Relaxed structures: Fm-3m CsF(100) on Fm-3m NaBr(100)

1 cell of CsF(100) on 1 of NaBr(100), with [01-1] along [011]; the film is strained by −1.0% and −1.0% in the plane and +0.7% along its normal. The learned potential PET-MAD placed the film on the substrate, for up to three pairs of terminations. DFT then relaxed up to 6 Å on each side of the interface, with the rest of the substrate held and the rest of the film rigid, and the same atoms of each slab alone.

The interface (7 Br, 7 Cs, 7 F and 7 Na atoms), relaxed in r2SCAN+rVV10:
28
Lattice="4.165 0 0 0 4.165 0 0 0 53.76" pbc="T T F"
Br 2.084 2.077 7.41
Na 0.003 4.162 7.539
Na 2.091 2.085 10.401
Br 0 4.162 10.438
Na 0 0 13.371
Br 2.083 2.083 13.371
Br 0 0 16.316
Na 2.083 2.083 16.316
Na 0 0 19.261
Br 2.083 2.083 19.261
Na 2.083 2.072 22.169
Br 0.002 4.157 22.238
Br 2.083 2.081 25.048
Na 4.157 4.155 25.382
F 4.157 0.006 27.947
Cs 2.074 2.082 28.364
Cs 0.003 0.005 31.278
F 2.074 2.093 31.377
Cs 2.075 2.077 34.321
F 4.158 4.16 34.321
F 2.075 2.077 37.317
Cs 4.158 4.16 37.317
Cs 2.075 2.077 40.313
F 4.158 4.16 40.313
Cs 0 0.003 43.318
F 2.076 2.086 43.391
F 4.154 4.16 46.231
Cs 2.073 2.079 46.35

The strained slab of Fm-3m CsF(100) alone (7 Cs and 7 F atoms), relaxed in r2SCAN+rVV10:
14
Lattice="4.165 0 0 0 4.165 0 0 0 32" pbc="T T F"
Cs 2.085 2.082 6.956
F 4.164 0 7.079
F 2.07 2.079 9.921
Cs 4.158 4.161 9.999
Cs 2.075 2.077 13.015
F 4.158 4.16 13.015
F 2.075 2.077 16.011
Cs 4.158 4.16 16.011
Cs 2.075 2.077 19.007
F 4.158 4.16 19.007
Cs 0 0.003 22.012
F 2.076 2.086 22.085
F 4.154 4.16 24.925
Cs 2.073 2.079 25.044
